Relaxed structures from a DFT study of PCl3 adsorbed on β-Si3N4(0001) with 6.0 NH2 and 6.0 NH per nm²

They can include metastable forms and reference structures, such as a clean host or a free molecule. Learned potentials proposed many of the starting structures, and made any amorphous part.

A slab (Cl3H45N69PSi45), relaxed in r2SCAN+rVV10 with the first 60 atoms held:
163
Lattice="13.1581 0 0 -6.5791 11.3953 0 0 0 30" pbc="T T F"
H 10.907 0.976 5
H 6.859 1.361 5
H 1.971 1.461 5
H 4.328 4.775 5
H 0.28 5.159 5
H 8.55 5.26 5
H -2.251 8.573 5
H 6.859 8.957 5
H 1.971 9.058 5
H 4.546 1.866 5.36
H -0.657 2.727 5.36
H 9.268 3.005 5.359
H -2.033 5.664 5.36
H 5.922 6.525 5.36
H 2.689 6.803 5.359
H 4.546 9.463 5.36
H -0.657 10.323 5.36
H -3.89 10.602 5.359
N 8.772 0 6.197
Si 10.487 0.212 6.197
Si 7.731 1.379 6.197
Si 1.52 2.207 6.197
N -0.203 2.392 6.197
N 4.609 2.426 6.197
N 8.752 2.779 6.197
N 2.193 3.798 6.197
Si 3.908 4.011 6.197
Si 1.152 5.177 6.197
Si 8.099 6.006 6.197
N -1.97 6.225 6.197
N 6.376 6.191 6.197
N 2.173 6.577 6.197
N -4.386 7.597 6.197
Si -2.672 7.809 6.197
Si 7.731 8.975 6.197
Si 1.52 9.804 6.197
N -0.203 9.989 6.197
N 4.609 10.023 6.197
N -4.406 10.375 6.197
N 4.386 0 7.649
N 10.985 1.02 7.649
N 1.97 1.372 7.649
N 6.782 1.406 7.649
Si 5.059 1.591 7.649
Si -1.152 2.42 7.649
Si 9.251 3.586 7.649
N -2.193 3.799 7.649
N 4.406 4.818 7.649
N 0.203 5.205 7.649
N 8.549 5.171 7.649
Si -1.52 5.389 7.649
Si 5.427 6.218 7.649
Si 2.672 7.384 7.649
N 4.386 7.597 7.649
N -2.173 8.617 7.649
N 1.97 8.969 7.649
N 6.782 9.003 7.649
Si 5.059 9.188 7.649
Si -1.152 10.017 7.649
Si -3.908 11.183 7.649
N 8.766 0.004 9.143
Si 10.494 0.197 9.106
Si 7.739 1.395 9.097
Si 1.507 2.21 9.101
N -0.217 2.382 9.09
N 4.62 2.411 9.098
N 8.757 2.794 9.094
N 2.198 3.799 9.124
Si 3.916 4 9.104
Si 1.166 5.191 9.1
Si 8.084 6.009 9.102
N -1.957 6.215 9.088
N 6.359 6.187 9.096
N 2.184 6.597 9.099
N -4.387 7.597 9.122
Si -2.665 7.798 9.107
Si 7.737 8.985 9.102
Si 1.505 9.803 9.108
N -0.22 9.993 9.1
N 4.612 10.006 9.095
N -4.403 10.389 9.094
Si 5.056 1.572 10.55
Si -1.167 2.398 10.547
Si 9.27 3.625 10.534
Si -1.485 5.382 10.539
N 10.983 0.994 10.561
N 1.957 1.385 10.556
N 6.792 1.448 10.575
N -2.178 3.798 10.615
N 4.429 4.78 10.567
N 0.231 5.214 10.551
N 8.533 5.176 10.554
Si 5.424 6.2 10.565
Si 2.668 7.407 10.566
N -2.174 8.592 10.567
N 1.957 8.989 10.571
N 6.796 9.02 10.556
Si 5.075 9.179 10.557
Si -1.172 9.992 10.559
Si -3.922 11.2 10.551
N -2.2 11.387 10.633
N 4.39 7.589 10.652
N -0.165 2.425 11.919
N 8.812 2.743 11.924
N -1.995 6.236 11.909
N 6.435 6.198 11.943
N 2.173 6.527 11.943
N -0.156 10.043 11.93
N 4.547 10.042 11.93
N -4.412 10.329 11.936
Si 7.8 1.39 11.965
Si 1.517 2.214 12.022
N 4.538 2.402 11.972
Si 3.896 4.02 12.031
Si 1.146 5.162 12.026
Si 8.135 6.004 12.033
Si -2.675 7.789 12.041
Si 7.726 8.957 12.023
Si 1.528 9.809 12.045
Si 10.501 0.226 12.05
N 8.764 0.02 12.234
N 2.198 3.794 12.173
N -4.386 7.602 12.153
H 3.965 1.773 12.55
H 9.569 2.7 12.606
H -0.526 3.063 12.626
H -2.338 5.613 12.635
H 2.913 6.503 12.643
H 6.092 6.866 12.634
H 4.186 9.414 12.645
H -3.713 10.414 12.668
H -0.634 10.414 12.75
H 5.777 2.034 13.068
N 10.977 1.084 13.436
N 2.049 1.403 13.429
N 6.762 1.887 13.447
N 4.36 4.901 13.433
N 0.152 5.084 13.431
N 8.722 5.244 13.45
N 6.735 8.886 13.43
N -2.174 8.411 13.545
N 2.069 8.994 13.456
H 1.765 0.463 13.646
H 11.941 1.308 13.616
H 7.111 2.84 13.581
H 5.335 5.135 13.554
H -0.489 5.84 13.623
H 1.76 8.048 13.621
H 6.093 9.642 13.619
H 8.639 4.284 13.737
H -1.213 8.668 13.703
H -2.774 8.971 14.128
H 8.926 5.844 14.235
H 10.386 1.13 14.253
H 2.278 1.934 14.254
H 3.961 4.564 14.298
H 0.621 4.78 14.273
H 7.194 8.571 14.272
H 2.071 9.544 14.305
Cl -1.722 11.372 14.55
P 6.82 1.148 15.099
Cl 8.768 2.396 15.467
Cl 5.695 2.593 16.078
